Relaxed point defects in Cu2MgSiSe2S2 (C2)

Each is one defect in a periodic cell, named by the atoms that it adds and removes. Nearby atoms may have rearranged, and its site needn't be the most stable one. Unless it was free, the lattice is the bulk crystal's, which may come from another functional.

Se in place of one Mg atom (Cu12Mg5S12Se13Si6, charge -5, atomic moments summing to 0.6 μB), loosely relaxed in r2SCAN:
48
Lattice="3.4048 -8.2937 4.9269 3.4048 8.2937 4.9269 -5.0302 0 9.8736" pbc="T T T"
S 0.308 -1.297 1.771
Cu 1.183 2.638 3.626
Cu 1.682 -3.495 4.246
Se -0.622 1.186 4.193
Mg 2.961 5.721 4.658
Mg 3.385 0.036 4.912
Se 3.158 -4.76 5.613
Se 1.633 -1.549 5.667
Se 1.455 3.904 5.852
Cu -0.112 -0.042 6.278
S -2.001 -1.203 6.87
S 3.883 1.472 6.887
Si 2.659 -3.241 7.312
Si 2.171 2.646 7.525
S 0.346 -3.989 7.932
S 4.888 -3.542 7.882
S 0.458 1.424 7.962
Cu -1.367 2.75 8.357
Cu -1.463 -2.754 8.486
Cu 4.601 -0.044 8.49
Se -3.212 1.414 9.06
Se 2.779 -1.468 9.219
Se 2.856 3.927 9.282
Mg 0.962 -5.373 9.727
Mg 1.078 0.128 9.944
Mg 1 5.526 9.991
Se -0.956 -1.314 10.4
Se -0.953 3.951 10.445
Se 4.572 1.056 10.651
Cu -2.934 0.026 11.026
Cu 3.158 -2.659 11.235
Cu 3.062 2.762 11.424
S 1.329 -3.979 11.726
S 1.259 1.497 11.948
Si -0.453 -2.773 12.103
S -2.23 -3.801 12.233
Si -0.269 -8.192 12.277
Si 5.457 -0.143 12.252
Si -0.483 2.692 12.294
S -2.113 1.373 12.767
S 3.839 -1.393 12.998
Cu 1.998 -0.09 13.454
Se 0.212 -1.619 14.006
Se 0.023 4.085 14.006
Se 2.499 1.337 15.352
Cu 0.124 -3.478 15.512
Cu 0.596 2.681 15.925
S 1.439 -1.041 17.535

Se in place of one Mg atom (Cu12Mg5S12Se13Si6, charge +1, atomic moments summing to 0.8 μB), loosely relaxed in r2SCAN:
48
Lattice="3.4048 -8.2937 4.9269 3.4048 8.2937 4.9269 -5.0302 0 9.8736" pbc="T T T"
S 0.483 -1.287 1.973
Cu 1.247 -2.789 3.539
Cu 1.15 2.756 3.54
Se -0.618 1.238 4.243
Se 3.608 -5.907 5.487
Se 1.489 -1.516 5.618
Se 1.506 4.003 5.617
Cu -0.266 -0.003 6.306
S -2.063 -1.328 6.817
S 3.857 1.503 6.854
S 3.884 -3.857 7.08
Si 2.108 -2.734 7.442
Si 2.144 2.7 7.38
Si 2.173 8.142 7.481
S 0.445 -4.017 7.902
S 0.411 1.513 7.874
Cu -1.37 -2.753 8.467
Cu 4.527 0.031 8.452
Cu -1.395 2.784 8.453
Se -3.014 1.093 9.061
Se 2.813 4.01 9.129
Se 2.746 -1.424 9.21
Mg 0.85 5.526 9.805
Mg 0.858 -5.468 9.861
Mg 0.814 0.128 9.856
Se -1.008 -1.531 10.52
Se -1.072 3.987 10.55
Se 4.94 1.197 10.578
Cu 3.157 -2.762 11.198
Cu -2.754 -0.004 11.228
Cu 3.174 2.81 11.199
S 1.351 -4.026 11.784
S 1.376 1.527 11.79
Si -0.382 8.151 12.221
Si -0.39 -2.851 12.292
Si -0.363 2.703 12.311
S -2.058 -4.032 12.772
S 3.814 -1.28 12.802
S -2.057 1.484 12.832
Cu 2.022 0.016 13.374
Se 0.285 -1.533 14.05
Se 0.29 4.003 14.073
Mg -1.608 0.044 14.784
Mg -1.61 5.581 14.798
Se 2.355 1.217 15.449
Cu 0.604 -2.714 16.141
Cu 0.621 2.805 16.169
S 1.305 -1.269 17.768

Se in place of one Si atom (Cu12Mg6S12Se13Si5, charge +1, atomic moments summing to 0.8 μB), relaxed in r2SCAN:
48
Lattice="3.4048 -8.2937 4.9269 3.4048 8.2937 4.9269 -5.0302 0 9.8736" pbc="T T T"
S 0.443 -1.261 1.912
Cu 1.14 -2.701 3.528
Cu 1.222 2.757 3.538
Se -0.606 1.286 4.2
Mg 3.386 0.024 4.926
Mg 3.325 5.581 4.912
Se 1.338 -1.455 5.531
Se 1.464 3.967 5.649
Cu -0.317 0.101 6.269
S 4.2 -4.13 6.815
S -2.065 -1.251 6.901
S 3.856 1.473 6.867
Se 2.141 -2.989 7.4
Si 2.146 2.665 7.397
Si 2.146 8.218 7.397
S 0.439 1.472 7.924
S 0.093 -4.129 7.973
Cu -1.561 -2.76 8.533
Cu 4.61 0.099 8.519
Cu -1.369 2.764 8.461
Se 2.827 3.97 9.142
Se -3.108 1.231 9.161
Se 2.952 -1.451 9.264
Mg 0.836 -5.479 9.892
Mg 0.908 0.029 9.868
Mg 0.965 5.581 9.881
Se -0.919 3.956 10.537
Se -1.008 -1.541 10.564
Se 4.898 1.281 10.588
Cu -2.763 -0.008 11.223
Cu 3.155 -2.706 11.263
Cu 3.08 2.751 11.252
S 1.358 -4.027 11.82
S 1.329 1.438 11.836
Si -0.369 -2.844 12.331
Si -0.37 2.652 12.333
Si -0.371 8.235 12.333
S -2.096 -4.026 12.842
S -2.063 1.434 12.832
S 3.852 -1.263 12.879
Cu 2.03 -0.009 13.44
Se 0.273 -1.542 14.098
Se 0.181 3.958 14.126
Mg -1.579 -5.476 14.771
Se 2.363 1.228 15.503
Cu 0.825 -2.763 16.128
Cu 0.633 2.765 16.202
S 1.327 -1.255 17.763

Cu in place of one S atom (Cu13Mg6S11Se12Si6, charge +1), relaxed in r2SCAN:
48
Lattice="3.4048 -8.2937 4.9269 3.4048 8.2937 4.9269 -5.0302 0 9.8736" pbc="T T T"
S 0.454 -1.268 1.988
Cu 1.125 -2.748 3.598
Cu 1.32 2.507 3.888
Se -0.655 1.266 4.239
Mg 3.42 5.614 4.949
Mg 3.372 0.062 4.984
Mg 3.469 -5.377 5.058
Se 1.465 -1.519 5.65
Se 1.479 4.056 5.664
Cu -0.282 0.042 6.311
S -2.082 -1.244 6.911
S 3.859 1.537 6.897
Cu 4.163 -3.958 7.262
Si 2.163 -2.88 7.367
Si 2.137 2.702 7.428
Si 2.145 8.234 7.38
S 0.406 -4.022 7.9
S 0.428 1.487 7.916
Cu -1.392 -2.743 8.476
Cu 4.499 0.057 8.511
Cu -1.367 2.749 8.464
Se 2.792 -1.53 9.144
Se -3.136 1.256 9.195
Se 2.759 4.016 9.185
Mg 0.847 -5.416 9.877
Mg 0.877 0.044 9.876
Mg 0.859 5.625 9.865
Se -1.021 -1.562 10.576
Se 4.942 1.289 10.563
Se -1.042 3.941 10.566
Cu 3.101 -2.69 11.236
Cu -2.772 -0.042 11.206
Cu 3.143 2.774 11.255
S 1.35 1.484 11.83
S 1.349 -4.019 11.851
Si -0.384 -2.852 12.356
Si -0.352 2.674 12.367
Si -0.385 8.262 12.351
S 3.823 -1.233 12.831
S -2.062 1.425 12.806
S -2.087 -4.03 12.921
Cu 2.024 0.027 13.456
Se 0.249 -1.51 14.117
Se 0.27 4.001 14.112
Se 2.368 1.263 15.515
Cu 0.935 -2.622 16.096
Cu 0.641 2.82 16.221
S 1.291 -1.229 17.81

Cu in place of one S atom (Cu13Mg6S11Se12Si6, charge -1), relaxed in r2SCAN:
48
Lattice="3.4048 -8.2937 4.9269 3.4048 8.2937 4.9269 -5.0302 0 9.8736" pbc="T T T"
S 0.398 -1.328 1.805
Cu 1.66 3.066 3.236
Cu 1.152 -2.715 3.449
Se -0.487 1.415 4.056
Mg 3.113 5.526 4.723
Mg 3.41 -0.074 5.005
Mg 3.635 -5.049 5.55
Se 1.229 -1.412 5.514
Se 1.389 3.876 5.663
Cu -0.39 0.274 6.205
Si 1.738 -3.164 6.908
S -2.083 -1.112 6.939
S 3.864 1.472 6.885
Si 2.183 8.267 7.336
Si 2.137 2.635 7.426
Cu 3.771 -3.374 7.674
S 0.066 -4.005 7.932
S 0.454 1.418 7.991
Cu -1.632 -2.645 8.55
Cu 4.529 0.018 8.536
Cu -1.352 2.736 8.491
Se 2.839 -1.647 9.057
Se 2.842 3.971 9.139
Se -3.175 1.35 9.262
Mg 0.954 -5.388 9.814
Mg 0.991 -0.084 9.894
Mg 1.044 5.669 9.915
Se 5.041 1.337 10.524
Se -0.985 -1.569 10.65
Se -0.758 3.917 10.567
Cu 3.163 -2.653 11.241
Cu -2.786 -0.044 11.217
Cu 3.176 2.716 11.231
S 1.383 -4.024 11.852
S 1.436 1.357 11.884
Si -0.397 -8.219 12.39
Si -0.362 -2.887 12.43
Si -0.258 2.59 12.367
S 3.892 -1.23 12.874
S -1.947 1.349 12.853
S -2.038 -4.075 13.026
Cu 2.005 -0.09 13.584
Se 0.152 3.981 14.154
Se 0.307 -1.714 14.297
Se 2.43 1.35 15.507
Cu 0.64 2.825 16.27
Cu 0.812 -3.28 16.499
S 1.318 -1.201 17.655

Cu in place of one S atom (Cu13Mg6S11Se12Si6, charge -3), loosely relaxed in r2SCAN:
48
Lattice="3.4048 -8.2937 4.9269 3.4048 8.2937 4.9269 -5.0302 0 9.8736" pbc="T T T"
S 0.395 -1.421 1.869
Cu 1.116 -2.716 3.64
Se -0.493 1.226 4.025
Se 1.013 4.094 4.678
Mg 3.056 5.491 4.819
Mg 3.357 -5.284 5.158
Mg 3.497 -0.072 5.24
Se 1.345 -1.375 5.658
Cu -0.327 0.279 6.272
S -2.032 -1.161 6.945
S 3.923 1.532 6.966
Cu 3.727 -3.98 7.33
Si 2.255 3.079 7.269
Si 1.966 -2.748 7.445
Si 2.132 8.12 7.362
S 0.45 1.723 7.829
S 0.238 -3.934 8.115
Cu 4.512 -0.061 8.484
Cu -1.568 -2.664 8.594
Cu -1.412 2.821 8.56
Se 2.495 -1.234 9.179
Se -3.209 1.293 9.198
Se 2.975 3.925 9.422
Mg 0.709 0.387 9.844
Mg 1.187 -5.376 9.856
Mg 1.192 5.615 9.94
Se -1.033 -1.459 10.648
Se 4.909 1.176 10.569
Se -0.65 3.891 10.646
Cu 3.137 -2.688 11.015
Cu -2.892 0.012 11.242
Cu 3.268 2.735 11.498
S 1.358 -3.959 11.875
S 1.489 1.391 11.999
Cu -3.35 2.492 12.255
Si -0.394 -2.823 12.384
Si -0.399 8.261 12.359
Si -0.217 2.584 12.482
S 3.867 -1.431 12.839
S -2.103 -4.015 12.868
S -1.763 1.181 12.96
Cu 2.071 -0.18 13.606
Se 0.157 4.021 14.208
Se 0.308 -1.773 14.317
Se 2.547 1.31 15.48
Cu 0.475 -3.902 15.645
Cu 0.706 2.735 16.204
S 1.322 -1.256 17.676

Cu in place of one S atom (Cu13Mg6S11Se12Si6, charge -2, atomic moments summing to 0.5 μB), loosely relaxed in r2SCAN:
48
Lattice="3.4048 -8.2937 4.9269 3.4048 8.2937 4.9269 -5.0302 0 9.8736" pbc="T T T"
S 0.367 -1.38 1.744
Cu 1.674 3.218 3.182
Cu 1.171 -2.688 3.422
Se -0.454 1.345 4.083
Mg 2.933 5.528 4.624
Mg 3.347 -0.083 4.991
Mg 3.664 -5.08 5.532
Se 1.27 -1.491 5.536
Se 1.309 3.825 5.663
Cu -0.339 0.198 6.224
Si 1.607 -3.598 6.561
S 3.861 1.456 6.868
S -2.069 -1.12 6.973
Si 2.115 2.596 7.4
Si 2.197 8.22 7.365
Cu 3.584 -3.319 7.605
S 0.449 1.385 8.015
S 0.076 -4.019 8.056
Cu -1.319 2.755 8.541
Cu -1.646 -2.658 8.589
Cu 4.559 0.068 8.582
Se 2.841 3.95 9.081
Se 2.95 -1.6 9.163
Se -3.153 1.35 9.269
Mg 1.063 -5.366 9.839
Mg 1.076 -0.114 9.91
Mg 1.111 5.653 9.955
Se 5.058 1.315 10.58
Se -0.771 3.98 10.592
Se -0.966 -1.537 10.67
Cu -2.807 -0.056 11.246
Cu 3.233 2.799 11.239
Cu 3.211 -2.623 11.299
S 1.415 -4.002 11.896
S 1.436 1.404 11.883
Si -0.377 -8.198 12.379
Si -0.347 -2.877 12.43
Si -0.275 2.619 12.371
S 3.904 -1.238 12.949
S -1.992 1.403 12.85
S -2.02 -4.071 13.003
Cu 2.009 -0.047 13.578
Se 0.085 4.016 14.168
Se 0.297 -1.672 14.29
Se 2.486 1.393 15.501
Cu 0.644 2.821 16.248
Cu 0.717 -3.199 16.471
S 1.316 -1.132 17.611

Cu in place of one Se atom (Cu13Mg6S12Se11Si6, charge +1), relaxed in r2SCAN:
48
Lattice="3.4048 -8.2937 4.9269 3.4048 8.2937 4.9269 -5.0302 0 9.8736" pbc="T T T"
S 0.465 -1.279 1.958
Si -1.214 -0.02 2.55
Cu 1.148 -2.816 3.468
Cu 1.243 2.891 3.551
Cu -0.242 1.041 4.328
Mg 3.387 5.609 4.905
Se 1.504 -1.572 5.565
Se 1.454 3.962 5.635
Cu -0.165 -0.164 6.531
S -2.052 -1.328 6.843
S 3.837 -4.06 6.859
S 3.903 1.464 6.853
Si 2.133 -2.845 7.403
Si 2.188 2.641 7.377
S 0.455 -4.082 7.918
S 0.429 1.482 7.882
Cu -1.352 -2.787 8.464
Cu 4.581 0.007 8.469
Cu -1.376 2.766 8.483
Se 2.804 -1.526 9.146
Se -3.095 1.193 9.147
Se 2.804 3.951 9.137
Mg 0.873 5.532 9.803
Mg 1.074 -5.515 9.851
Mg 0.88 0.046 9.886
Se -1.014 -1.562 10.549
Se 4.925 1.209 10.576
Se -1.036 3.969 10.556
Cu -2.764 -0.03 11.229
Cu 3.165 2.736 11.24
Cu 3.157 -2.703 11.258
S 1.388 -4.041 11.809
S 1.333 1.486 11.829
Si -0.358 -2.872 12.308
Si -0.38 2.688 12.331
Si -0.344 8.207 12.3
S -2.064 -4.079 12.815
S 3.861 -1.248 12.848
S -2.12 1.465 12.838
Cu 2.034 -0.005 13.416
Se 0.299 -1.566 14.077
Se 0.263 3.996 14.092
Mg -1.619 -5.519 14.761
Mg -1.583 0.021 14.777
Se 2.503 1.243 15.45
Cu 0.697 2.731 16.127
Cu 0.622 -2.796 16.159
S 1.334 -1.273 17.719

Cu in place of one Se atom (Cu13Mg6S12Se11Si6, charge -1), loosely relaxed in r2SCAN:
48
Lattice="3.4048 -8.2937 4.9269 3.4048 8.2937 4.9269 -5.0302 0 9.8736" pbc="T T T"
S 0.368 -1.081 2.108
Cu 1.146 -2.696 3.508
Cu 0.077 0.515 3.893
Cu 1.133 2.656 3.913
Mg 3.36 -5.519 4.932
Mg 3.051 0.121 4.855
Se 1.429 -1.657 5.731
Se 1.597 4.124 5.718
Cu -0.066 0.264 6.24
S 3.87 1.497 6.772
S -1.904 -1.192 6.853
S 3.878 -4.23 7.006
Si 2.21 2.724 7.423
Si 2.146 -3.01 7.456
S 0.507 1.545 7.998
S 0.524 -4.256 8.072
Cu 4.55 -0.065 8.274
Cu -1.247 -2.783 8.442
Cu -1.357 2.807 8.507
Se 2.818 -1.582 9.117
Se -3.114 1.224 9.161
Se 2.83 4.036 9.183
Mg 1.609 -6.066 9.675
Mg 0.934 5.687 9.811
Mg 0.95 0.032 9.913
Se 4.789 1.183 10.346
Se -0.963 4.083 10.541
Se -1.006 -1.534 10.57
Cu 3.017 -2.839 11.176
Cu -2.792 0.013 11.255
Cu 3.179 2.773 11.252
S 1.287 -4.145 11.763
S 1.349 1.511 11.857
Si -0.365 -2.897 12.32
Si -0.335 2.768 12.311
Si -0.298 8.213 12.288
Si 5.145 0.162 12.377
S 3.631 -1.339 12.75
S -2.114 -4.062 12.835
S -2.081 1.602 12.781
Cu 1.886 -0.046 13.497
Se 0.089 -1.539 14.134
Se 0.318 4.062 14.087
Mg -1.507 5.747 14.913
Se 2.586 1.248 15.439
Cu 0.74 2.734 16.112
Cu 0.549 -2.835 16.164
S 1.399 -1.308 17.729

Cu in place of one Se atom (Cu13Mg6S12Se11Si6, charge -3), loosely relaxed in r2SCAN:
48
Lattice="3.4048 -8.2937 4.9269 3.4048 8.2937 4.9269 -5.0302 0 9.8736" pbc="T T T"
S 0.432 -1.413 1.608
Si -1.068 0.041 2.397
Cu 1.17 -2.534 3.466
Cu 1.377 2.748 3.694
Cu -0.343 0.902 4.277
Mg 3.211 5.455 4.727
Mg 3.323 -5.482 4.921
Mg 3.275 0.092 4.872
Se 1.031 -0.836 5.173
Se 1.433 3.897 5.752
Cu -0.733 0.667 6.544
S 3.898 1.495 6.84
S 3.975 -4.339 6.95
S -2.022 -1.244 6.999
Si 2.036 -3.055 7.133
Si 2.218 2.657 7.511
S 0.452 -4.301 8.157
S 0.605 1.446 8.2
Cu 4.457 -0.087 8.377
Cu -1.298 -2.881 8.505
Cu -1.342 2.657 8.452
Se 2.862 -1.75 9.047
Se -3.187 1.239 9.151
Se 2.944 4.041 9.193
Mg 1.084 5.715 9.851
Mg 1.312 -5.771 10.022
Mg 1.198 -0.12 9.986
Se 4.845 1.172 10.403
Se -0.851 4.012 10.511
Se -0.903 -1.538 10.552
Cu -2.767 -0.093 11.151
Cu 3.11 -2.685 11.27
Cu 3.223 2.762 11.305
S 1.352 -4.022 11.905
S 1.428 1.439 11.882
Si -0.287 2.656 12.27
Si -0.394 8.194 12.311
Si -0.354 -2.834 12.358
S -2.002 1.437 12.713
S 3.932 -1.238 12.816
S -2.111 -3.967 12.855
Cu 2.07 -0.086 13.497
Se 0.224 3.974 14.069
Se 0.211 -1.544 14.169
Se 2.414 1.257 15.504
Cu 0.629 -2.973 16.154
Cu 0.674 2.799 16.187
S 1.281 -1.313 17.638

Cu in place of one Se atom (Cu13Mg6S12Se11Si6, charge -2, atomic moments summing to 0.6 μB), loosely relaxed in r2SCAN:
48
Lattice="3.4048 -8.2937 4.9269 3.4048 8.2937 4.9269 -5.0302 0 9.8736" pbc="T T T"
S 0.478 -1.424 1.644
Si -1.078 -0.034 2.386
Cu 1.157 -2.545 3.512
Cu 1.212 2.739 3.671
Cu -0.28 0.78 4.282
Mg 3.315 -5.508 4.883
Mg 3.275 0.08 4.88
Se 1.135 -1.077 5.431
Se 1.459 3.943 5.713
Cu -0.59 0.545 6.55
S 3.896 1.51 6.825
S 3.888 -4.253 6.905
S -2.022 -1.254 6.963
Si 2.059 -2.982 7.248
Si 2.22 2.691 7.479
S 0.495 -4.265 8.098
S 0.591 1.509 8.195
Cu 4.493 -0.047 8.367
Cu -1.362 2.691 8.448
Cu -1.282 -2.868 8.481
Se 2.855 -1.683 9.056
Se -3.174 1.231 9.144
Se 2.912 4.052 9.19
Mg 0.999 5.682 9.834
Mg 1.412 -5.793 10.027
Mg 1.138 -0.067 9.984
Se 4.844 1.161 10.428
Se -0.916 -1.537 10.535
Se -0.916 4.01 10.528
Cu -2.752 -0.072 11.165
Cu 3.109 -2.71 11.252
Cu 3.205 2.764 11.278
S 1.353 -4.031 11.875
S 1.391 1.466 11.887
Si -0.356 -2.836 12.337
Si -0.34 2.663 12.289
Si -0.383 8.198 12.299
S -2.106 -3.973 12.846
S 3.901 -1.251 12.793
S -2.091 1.466 12.757
Cu 2.062 -0.064 13.483
Se 0.216 -1.534 14.141
Se 0.253 3.969 14.066
Mg -1.747 5.476 14.606
Se 2.472 1.27 15.484
Cu 0.599 -2.928 16.137
Cu 0.702 2.787 16.176
S 1.288 -1.298 17.641

Cu in place of one Se atom (Cu13Mg6S12Se11Si6, charge -4, atomic moments summing to 0.5 μB), loosely relaxed in r2SCAN:
48
Lattice="3.4048 -8.2937 4.9269 3.4048 8.2937 4.9269 -5.0302 0 9.8736" pbc="T T T"
S 0.444 -1.418 1.619
Si -1.058 0.028 2.494
Cu 1.169 -2.584 3.435
Cu 1.243 2.694 3.72
Cu -0.218 0.88 4.307
Mg 3.232 5.456 4.723
Mg 3.02 0.15 4.804
Mg 3.357 -5.433 4.99
Se 0.905 -1.014 5.255
Se 1.459 3.935 5.768
Cu -0.788 0.643 6.553
S 3.843 1.452 6.803
S 4.094 -4.251 6.965
S -2.053 -1.272 7.04
Si 2.105 -3.082 7.092
Si 2.195 2.646 7.502
S 0.497 -4.296 8.166
S 0.593 1.424 8.194
Cu 4.454 -0.046 8.417
Cu -1.339 2.658 8.434
Cu -1.277 -2.911 8.532
Se 2.864 -1.74 9.031
Se -3.182 1.261 9.161
Se 2.954 3.995 9.189
Mg 1.158 5.753 9.841
Mg 1.409 -5.803 9.975
Mg 1.207 -0.122 9.994
Se 4.916 1.177 10.444
Se -0.912 -1.531 10.549
Se -0.805 4.056 10.477
Cu 3.088 -2.712 11.245
Cu -2.776 -0.071 11.171
Cu 3.292 2.764 11.309
S 1.326 -4.024 11.895
S 1.481 1.448 11.863
Si -0.265 2.656 12.234
Si -0.395 8.214 12.324
Si -0.368 -2.826 12.36
S -2.038 1.516 12.674
S -2.107 -4.004 12.849
S 3.876 -1.284 12.804
Cu 2.053 -0.092 13.498
Se 0.105 -1.464 14.143
Se 0.226 3.958 14.067
Se 2.427 1.258 15.5
Cu 0.698 -2.865 16.087
Cu 0.641 2.754 16.177
S 1.275 -1.281 17.653

Cu in place of one Mg atom (Cu13Mg5S12Se12Si6, charge -1), relaxed in r2SCAN:
48
Lattice="3.4048 -8.2937 4.9269 3.4048 8.2937 4.9269 -5.0302 0 9.8736" pbc="T T T"
S 0.464 -1.272 1.945
Cu 1.163 -2.771 3.523
Cu 1.143 2.799 3.514
Se -0.601 1.228 4.219
Se 1.502 -1.546 5.616
Se 1.499 3.982 5.624
Cu -0.245 0.003 6.301
S 3.859 -4.102 6.782
S -2.061 -1.254 6.909
S 3.864 1.49 6.881
Si 2.154 8.254 7.339
Si 2.191 -2.895 7.352
Si 2.144 2.677 7.398
S 0.442 -4.051 7.891
S 0.43 1.475 7.917
Cu -1.357 -2.756 8.481
Cu 4.558 0.032 8.516
Cu -1.392 2.736 8.5
Se 2.819 -1.565 9.132
Se -3.208 1.3 9.196
Se 2.78 3.998 9.153
Mg 0.893 -5.478 9.859
Mg 0.892 0.003 9.858
Mg 0.891 5.616 9.858
Se 4.996 1.303 10.52
Se -1.03 -1.567 10.584
Se -0.998 3.998 10.565
Cu 3.148 -2.759 11.235
Cu -2.767 0.028 11.204
Cu 3.185 2.736 11.22
S 1.346 -4.049 11.826
S 1.356 1.477 11.799
Si -0.358 2.679 12.321
Si -0.405 -2.896 12.365
Si -0.369 8.253 12.377
S 3.849 -1.254 12.807
S -2.076 1.488 12.834
S -2.072 -4.103 12.933
Cu 2.033 0.004 13.412
Se 0.282 -1.547 14.099
Se 0.288 3.984 14.092
Cu -1.619 -5.42 14.793
Mg -1.622 0.049 14.795
Mg -1.622 5.583 14.795
Se 2.387 1.226 15.495
Cu 0.623 -2.77 16.197
Cu 0.649 2.796 16.2
S 1.323 -1.272 17.774

Cu in place of one Si atom (Cu13Mg6S12Se12Si5, charge -3), loosely relaxed in r2SCAN:
48
Lattice="3.4048 -8.2937 4.9269 3.4048 8.2937 4.9269 -5.0302 0 9.8736" pbc="T T T"
S 0.39 -1.292 1.834
Cu 1.156 -2.637 3.505
Cu 1.223 2.731 3.511
Se -0.617 1.275 4.209
Mg 3.122 5.595 4.812
Mg 3.287 -0.043 4.927
Mg 3.412 -5.353 5.039
Se 1.451 -1.546 5.577
Se 1.388 3.922 5.668
Cu -0.213 0.004 6.245
S 4.072 -4.081 6.878
S 3.856 1.446 6.852
S -2.049 -1.194 6.972
Cu 2.151 -3.028 7.4
Si 2.144 2.637 7.397
Si 2.148 8.244 7.395
S 0.226 -4.081 7.911
S 0.433 1.446 7.938
Cu -1.499 -2.798 8.501
Cu 4.505 0.009 8.547
Cu -1.35 2.781 8.504
Se 2.904 3.924 9.123
Se 2.833 -1.535 9.221
Se -3.158 1.295 9.185
Mg 0.885 -5.355 9.75
Mg 0.993 -0.039 9.867
Mg 1.166 5.595 9.976
Se -0.833 4.015 10.543
Se -1.023 -1.551 10.56
Se 4.918 1.277 10.581
Cu -2.787 -0.023 11.212
Cu 3.14 -2.64 11.285
Cu 3.077 2.73 11.277
S 1.35 -4.03 11.83
S 1.311 1.425 11.843
Si -0.37 -2.842 12.334
Si -0.369 2.658 12.334
Si -0.371 8.285 12.334
S -2.088 -4.032 12.835
S -2.045 1.421 12.821
S 3.907 -1.293 12.954
Cu 2.055 -0.023 13.45
Se 0.281 -1.545 14.102
Se 0.091 4.018 14.122
Se 2.42 1.292 15.479
Cu 0.765 -2.796 16.158
Cu 0.613 2.778 16.16
S 1.307 -1.193 17.691

Cu in place of one Si atom (Cu13Mg6S12Se12Si5, charge -2, atomic moments summing to 0.8 μB), loosely relaxed in r2SCAN:
48
Lattice="3.4048 -8.2937 4.9269 3.4048 8.2937 4.9269 -5.0302 0 9.8736" pbc="T T T"
S 0.4 -1.287 1.834
Cu 1.151 -2.652 3.484
Cu 1.198 2.786 3.496
Se -0.597 1.267 4.206
Mg 3.145 5.593 4.824
Mg 3.284 -0.048 4.91
Mg 3.402 -5.369 5.007
Se 1.431 -1.574 5.561
Se 1.393 3.922 5.675
Cu -0.213 -0.002 6.248
S 4.062 -4.032 6.846
S 3.852 1.426 6.846
S -2.046 -1.203 6.973
Cu 2.148 -3.014 7.395
Si 2.145 2.618 7.395
Si 2.149 8.229 7.396
S 0.237 -4.041 7.944
S 0.437 1.427 7.944
Cu -1.517 -2.8 8.527
Cu 4.506 0.002 8.547
Cu -1.346 2.761 8.505
Se 2.895 3.924 9.113
Se 2.851 -1.566 9.231
Se -3.16 1.288 9.183
Mg 0.895 -5.369 9.788
Mg 0.999 -0.043 9.884
Mg 1.144 5.594 9.966
Se -0.838 4.01 10.54
Se -1.015 -1.538 10.571
Se 4.896 1.268 10.589
Cu -2.778 -0.014 11.216
Cu 3.147 -2.653 11.304
Cu 3.093 2.786 11.288
S 1.357 -4.033 11.843
S 1.335 1.451 11.847
Si -0.371 -2.849 12.332
Si -0.37 2.664 12.332
Si -0.37 8.281 12.332
S -2.093 -4.037 12.825
S -2.073 1.45 12.82
S 3.898 -1.286 12.954
Cu 2.047 -0.014 13.449
Se 0.273 -1.535 14.09
Se 0.098 4.008 14.124
Se 2.423 1.288 15.48
Cu 0.785 -2.789 16.134
Cu 0.61 2.758 16.16
S 1.308 -1.2 17.695

Mg in place of one S atom (Cu12Mg7S11Se12Si6, charge +2), loosely relaxed in r2SCAN:
48
Lattice="3.4048 -8.2937 4.9269 3.4048 8.2937 4.9269 -5.0302 0 9.8736" pbc="T T T"
S 0.441 -1.241 2.005
Cu 1.079 -2.702 3.631
Cu 1.31 2.381 4.14
Se -0.703 1.242 4.28
Mg 3.347 0.07 5.004
Mg 3.415 5.627 4.996
Se 1.519 -1.541 5.68
Se 1.487 4.069 5.733
Cu -0.205 0.016 6.339
Mg 4.485 -4.551 6.776
S -2.021 -1.303 6.847
S 3.886 1.556 6.941
Si 2.31 -2.976 7.333
Si -3.682 -0.099 7.39
Si 2.126 8.232 7.393
Si 2.138 2.73 7.49
S 0.466 -4 7.917
S 0.442 1.49 7.944
Cu -1.364 2.761 8.415
Cu -1.31 -2.711 8.479
Cu 4.486 0.037 8.585
Se 2.826 -1.575 9.13
Se -3.115 1.236 9.156
Se 2.753 4.037 9.242
Mg 0.802 5.6 9.813
Mg 0.833 -5.39 9.871
Mg 0.945 0.013 9.87
Se -1.019 -1.511 10.561
Se 4.902 1.344 10.637
Se -1.189 3.929 10.572
Cu 3.091 -2.673 11.245
Cu -2.796 -0.023 11.213
Cu 3.086 2.833 11.318
S 1.334 -3.998 11.845
S 1.31 1.511 11.831
Si -0.4 -2.833 12.321
Si -0.378 2.691 12.374
S 3.786 -1.21 12.834
S -2.142 1.482 12.805
S -2.143 -3.951 12.874
Cu 1.998 0.065 13.455
Mg -2.088 -6.272 13.596
Se 0.217 -1.467 14.08
Se 0.271 4.068 14.058
Se 2.364 1.267 15.55
Cu 1.077 -2.41 16.027
Cu 0.598 2.904 16.109
S 1.337 -1.185 17.846

Mg in place of one S atom (Cu12Mg7S11Se12Si6, charge -2), loosely relaxed in r2SCAN:
48
Lattice="3.4048 -8.2937 4.9269 3.4048 8.2937 4.9269 -5.0302 0 9.8736" pbc="T T T"
S 0.438 -1.41 1.899
Cu 1.529 3.484 2.889
Cu 1.337 -2.594 3.604
Se -0.455 1.21 4.133
Mg 3.138 5.549 4.838
Se 1.232 3.908 5.261
Mg 3.649 -5.106 5.427
Se 1.588 -1.453 5.757
Cu -0.313 0.01 6.228
Si 1.325 -3.888 6.345
S 3.841 1.5 6.866
S -2.057 -1.226 7.022
Mg 3.459 -2.626 7.338
Si 2.072 2.874 7.308
Si 2.188 8.139 7.427
Si -3.789 -0.017 7.476
S 0.392 1.478 7.819
S 0.185 -4.15 8.188
Cu 4.505 0.014 8.524
Cu -1.374 2.705 8.526
Cu -1.556 -2.768 8.604
Se -3.191 1.284 9.263
Se 2.749 -1.393 9.358
Se 3.169 4.02 9.539
Mg 0.844 0.116 9.785
Mg 1.143 -5.495 9.977
Mg 1.229 5.595 10.001
Se -0.73 3.98 10.534
Se -1.009 -1.541 10.64
Se 5.059 1.203 10.615
Cu 3.249 -2.708 11.271
Cu -2.798 -0.054 11.27
Cu 3.208 2.42 11.602
S 1.418 -3.996 11.925
S 1.286 1.317 11.925
Si -0.331 -2.852 12.394
Si -0.334 2.665 12.362
S -2.127 1.555 12.775
S -1.99 -4.065 12.971
S 3.925 -1.365 12.974
Cu 2.117 -0.074 13.569
Se 0.284 -1.566 14.208
Se 0.129 3.971 14.186
Mg -1.636 0.152 14.772
Se 2.497 1.304 15.54
Cu 0.622 -3.178 16.066
Cu 0.657 2.759 16.292
S 1.297 -1.262 17.677
